Relaxed structures: F-43m ZnS(110) on I-4 ZnAl2Se4(001)

6 cells of ZnS(110) on 4 of ZnAl2Se4(001), with [001] along [010]; the film is strained by +3.2% and −2.7% in the plane and −0.7% along its normal. The learned potential PET-MAD placed the film on the substrate, for up to three pairs of terminations. DFT then relaxed up to 6 Å on each side of the interface, with the rest of the substrate held and the rest of the film rigid, and the same atoms of each slab alone.

The interface (32 Al, 60 S, 64 Se and 76 Zn atoms), relaxed in r2SCAN+rVV10:
232
Lattice="0 11.0858 0 -11.0858 0 0 0 0 53.76" pbc="T T F"
Se -9.701 1.312 7.263
Se -1.39 4.227 7.264
Se -4.158 6.855 7.263
Se -6.933 9.77 7.264
Se -4.212 1.365 7.603
Se -6.879 4.181 7.603
Se -9.755 6.907 7.603
Se -1.336 9.724 7.603
Al -10.802 0.007 8.793
Al -2.772 0.004 8.789
Zn -8.327 2.462 8.759
Zn -2.77 3.084 8.757
Al -8.315 5.546 8.789
Al -5.26 5.55 8.793
Al -0.287 5.534 8.793
Zn -2.784 8.005 8.759
Zn -8.312 8.627 8.757
Al -5.83 11.077 8.793
Se -1.294 1.346 10.212
Se -9.793 4.197 10.209
Se -6.836 6.889 10.212
Se -4.25 9.74 10.209
Se -7.013 1.282 10.433
Se -4.074 4.261 10.435
Se -1.47 6.825 10.433
Se -9.617 9.804 10.435
Al -5.545 2.771 11.595
Al -0.002 8.313 11.595
Al -0.002 2.77 11.714
Al -5.545 8.313 11.714
Se -9.626 1.368 12.895
Se -4.083 1.368 12.895
Se -7.003 4.175 12.895
Se -1.46 4.175 12.895
Se -9.626 6.911 12.895
Se -4.083 6.911 12.895
Se -7.003 9.718 12.895
Se -1.46 9.718 12.895
Zn -5.543 0 14.33
Zn 0 0 14.33
Al -8.314 2.772 14.33
Al -2.772 2.772 14.33
Zn -5.543 5.543 14.33
Zn 0 5.543 14.33
Al -8.314 8.314 14.33
Al -2.772 8.314 14.33
Se -6.911 1.46 15.764
Se -1.368 1.46 15.764
Se -9.718 4.083 15.764
Se -4.175 4.083 15.764
Se -6.911 7.003 15.764
Se -1.368 7.003 15.764
Se -9.718 9.626 15.764
Se -4.175 9.626 15.764
Al -8.314 0 17.043
Al -2.772 0 17.043
Al -8.314 5.543 17.043
Al -2.772 5.543 17.043
Se -9.774 1.403 18.321
Se -4.231 1.403 18.321
Se -6.855 4.14 18.321
Se -1.312 4.14 18.321
Se -9.774 6.946 18.321
Se -4.231 6.946 18.321
Se -6.855 9.682 18.321
Se -1.312 9.682 18.321
Al -5.543 0 19.756
Al 0 0 19.756
Zn -8.314 2.772 19.756
Zn -2.772 2.772 19.756
Al -5.543 5.543 19.756
Al 0 5.543 19.756
Zn -8.314 8.314 19.756
Zn -2.772 8.314 19.756
Se -6.946 1.312 21.19
Se -1.403 1.312 21.19
Se -9.682 4.231 21.19
Se -4.14 4.231 21.19
Se -6.946 6.855 21.19
Se -1.403 6.855 21.19
Se -9.682 9.774 21.19
Se -4.14 9.774 21.19
Al -11.083 2.768 22.46
Al -5.561 2.787 22.477
Al -11.057 8.291 22.48
Al -5.555 8.319 22.466
Se -9.612 1.338 23.718
Se -4.089 1.349 23.713
Se -1.459 4.237 23.662
Se -4.103 6.879 23.711
Se -1.452 9.727 23.708
Se -7.008 9.759 23.74
Se -6.98 4.207 23.805
Se -9.632 6.885 23.817
Zn -0.129 0.124 25.143
Al -2.733 2.787 25.058
Al -2.808 8.334 25.1
Al -8.442 2.872 25.178
Al -8.262 8.295 25.187
Zn -5.399 10.952 25.183
Zn -10.999 5.337 25.259
Zn -5.559 5.614 25.274
Se -1.45 6.968 26.532
Se -6.858 1.486 26.56
Se -1.398 1.609 26.588
Se -4.172 3.975 26.593
Se -9.831 9.547 26.591
Se -9.669 4.03 26.73
Se -6.815 7.179 26.665
Se -4.069 9.572 26.657
Al -8.401 0.024 27.458
Al -2.87 5.532 27.782
Zn -2.839 0.181 27.936
Zn -6.719 7.092 29.152
S -4.594 5.971 29.349
S -0.952 10.848 29.275
S -4.717 0.344 29.36
S -8.508 5.706 29.381
S -1.223 5.671 29.533
S -8.529 0.48 29.613
Zn -6.467 1.646 29.591
Zn -10.744 1.466 29.784
Zn -10.325 6.878 29.771
Zn -2.851 7.123 30.183
S -6.601 8.553 31.098
S -2.966 2.917 31.169
Zn -4.853 10.134 31.192
S -10.368 3.064 31.331
S -6.62 3.156 31.289
Zn -4.654 4.412 31.269
Zn -8.496 4.512 31.289
S -10.357 8.54 31.332
Zn -8.464 9.874 31.321
Zn -1.079 10.05 31.366
Zn -1.242 4.3 31.468
S -2.98 8.77 31.574
Zn -2.996 1.736 33.12
Zn -6.636 7.285 33.104
S -8.475 0.26 33.156
S -4.826 0.287 33.194
S -1.107 0.324 33.227
Zn -10.324 1.674 33.218
Zn -6.632 1.719 33.169
S -8.468 5.831 33.212
S -4.814 5.82 33.154
S -1.1 5.832 33.212
Zn -10.313 7.207 33.237
Zn -2.975 7.184 33.301
S -10.341 3.063 35.077
S -6.646 3.063 35.077
S -2.95 3.063 35.077
Zn -8.493 4.467 35.077
Zn -4.798 4.467 35.077
Zn -1.103 4.467 35.077
S -10.341 8.606 35.077
S -6.646 8.606 35.077
S -2.95 8.606 35.077
Zn -8.493 10.01 35.077
Zn -4.798 10.01 35.077
Zn -1.103 10.01 35.077
S -8.493 0.292 36.962
S -4.798 0.292 36.962
S -1.103 0.292 36.962
Zn -10.341 1.696 36.962
Zn -6.645 1.696 36.962
Zn -2.95 1.696 36.962
S -8.493 5.835 36.962
S -4.798 5.835 36.962
S -1.103 5.835 36.962
Zn -10.341 7.239 36.962
Zn -6.645 7.239 36.962
Zn -2.95 7.239 36.962
S -10.341 3.063 38.847
S -6.646 3.063 38.847
S -2.95 3.063 38.847
Zn -8.493 4.467 38.848
Zn -4.798 4.467 38.848
Zn -1.103 4.467 38.848
S -10.341 8.606 38.847
S -6.646 8.606 38.847
S -2.95 8.606 38.847
Zn -8.493 10.01 38.848
Zn -4.798 10.01 38.848
Zn -1.103 10.01 38.848
S -8.493 0.292 40.733
S -4.798 0.292 40.733
S -1.103 0.292 40.733
Zn -10.341 1.696 40.733
Zn -6.645 1.696 40.733
Zn -2.95 1.696 40.733
S -8.493 5.835 40.733
S -4.798 5.835 40.733
S -1.103 5.835 40.733
Zn -10.341 7.239 40.733
Zn -6.645 7.239 40.733
Zn -2.95 7.239 40.733
S -10.347 3.044 42.636
S -6.652 3.044 42.636
S -2.957 3.044 42.636
Zn -8.499 4.455 42.587
Zn -4.804 4.455 42.587
Zn -1.109 4.455 42.587
S -10.347 8.587 42.636
S -6.652 8.587 42.636
S -2.957 8.587 42.636
Zn -8.499 9.998 42.587
Zn -4.804 9.998 42.587
Zn -1.109 9.998 42.587
S -8.504 0.293 44.478
S -4.809 0.293 44.478
S -1.113 0.293 44.478
S -8.504 5.836 44.478
S -4.809 5.836 44.478
S -1.113 5.836 44.478
Zn -10.352 1.702 44.587
Zn -6.656 1.702 44.587
Zn -2.961 1.702 44.587
Zn -10.352 7.245 44.587
Zn -6.656 7.245 44.587
Zn -2.961 7.245 44.587
Zn -8.508 4.086 45.92
Zn -4.812 4.086 45.92
Zn -1.117 4.086 45.92
Zn -8.508 9.629 45.92
Zn -4.812 9.629 45.92
Zn -1.117 9.629 45.92
S -10.354 2.98 46.504
S -6.659 2.98 46.504
S -2.964 2.98 46.504
S -10.354 8.523 46.504
S -6.659 8.523 46.504
S -2.964 8.523 46.504

The strained slab of F-43m ZnS(110) alone (60 S and 60 Zn atoms), relaxed in r2SCAN+rVV10:
120
Lattice="0 11.0858 0 -11.0858 0 0 0 0 30.24" pbc="T T F"
S -8.498 0.207 6.522
S -4.805 0.206 6.52
S -1.108 0.207 6.521
S -8.5 5.748 6.521
S -4.805 5.748 6.52
S -1.109 5.748 6.52
Zn -10.347 1.315 7.103
Zn -6.653 1.315 7.102
Zn -2.958 1.314 7.104
Zn -10.348 6.856 7.104
Zn -6.654 6.856 7.104
Zn -2.958 6.855 7.105
Zn -8.494 4.471 8.438
Zn -4.799 4.471 8.438
Zn -1.104 4.472 8.438
Zn -8.493 10.015 8.438
Zn -4.799 10.015 8.437
Zn -1.104 10.015 8.438
S -10.343 3.063 8.546
S -6.648 3.062 8.546
S -2.952 3.063 8.546
S -10.343 8.607 8.547
S -6.647 8.605 8.547
S -2.953 8.606 8.547
S -8.494 0.27 10.391
S -4.799 0.27 10.391
S -1.104 0.271 10.391
Zn -10.341 1.682 10.436
Zn -6.645 1.682 10.436
Zn -2.95 1.682 10.436
S -8.494 5.813 10.391
S -4.799 5.813 10.391
S -1.103 5.813 10.391
Zn -10.341 7.225 10.436
Zn -6.645 7.225 10.436
Zn -2.95 7.224 10.436
S -10.341 3.063 12.293
S -6.646 3.063 12.293
S -2.951 3.063 12.293
Zn -8.493 4.466 12.293
Zn -4.798 4.466 12.293
Zn -1.103 4.466 12.293
S -10.341 8.605 12.293
S -6.646 8.605 12.293
S -2.951 8.605 12.293
Zn -8.493 10.009 12.293
Zn -4.798 10.009 12.293
Zn -1.103 10.009 12.293
S -8.493 0.291 14.178
S -4.798 0.291 14.178
S -1.103 0.291 14.178
Zn -10.341 1.695 14.178
Zn -6.646 1.695 14.178
Zn -2.95 1.695 14.178
S -8.493 5.834 14.178
S -4.798 5.834 14.178
S -1.103 5.834 14.178
Zn -10.341 7.238 14.178
Zn -6.646 7.238 14.178
Zn -2.95 7.238 14.178
S -10.341 3.063 16.063
S -6.646 3.063 16.063
S -2.951 3.063 16.063
Zn -8.493 4.466 16.064
Zn -4.798 4.466 16.064
Zn -1.103 4.466 16.064
S -10.341 8.605 16.063
S -6.646 8.605 16.063
S -2.951 8.605 16.063
Zn -8.493 10.009 16.064
Zn -4.798 10.009 16.064
Zn -1.103 10.009 16.064
S -8.493 0.291 17.949
S -4.798 0.291 17.949
S -1.103 0.291 17.949
Zn -10.341 1.695 17.949
Zn -6.646 1.695 17.949
Zn -2.95 1.695 17.949
S -8.493 5.834 17.949
S -4.798 5.834 17.949
S -1.103 5.834 17.949
Zn -10.341 7.238 17.949
Zn -6.646 7.238 17.949
Zn -2.95 7.238 17.949
Zn -8.5 4.454 19.803
Zn -4.805 4.454 19.803
Zn -1.109 4.454 19.803
Zn -8.5 9.997 19.803
Zn -4.805 9.997 19.803
Zn -1.109 9.997 19.803
S -10.348 3.043 19.852
S -6.652 3.043 19.852
S -2.957 3.043 19.852
S -10.348 8.586 19.852
S -6.652 8.586 19.852
S -2.957 8.586 19.852
S -8.504 0.293 21.694
S -4.809 0.293 21.694
S -1.114 0.293 21.694
S -8.504 5.836 21.694
S -4.809 5.836 21.694
S -1.114 5.836 21.694
Zn -10.352 1.702 21.803
Zn -6.657 1.702 21.803
Zn -2.962 1.702 21.803
Zn -10.352 7.244 21.803
Zn -6.657 7.244 21.803
Zn -2.962 7.244 21.803
Zn -8.508 4.086 23.136
Zn -4.813 4.086 23.136
Zn -1.117 4.086 23.136
Zn -8.508 9.629 23.136
Zn -4.813 9.629 23.136
Zn -1.117 9.629 23.136
S -10.355 2.98 23.72
S -6.659 2.98 23.72
S -2.964 2.98 23.72
S -10.355 8.523 23.72
S -6.659 8.523 23.72
S -2.964 8.523 23.72
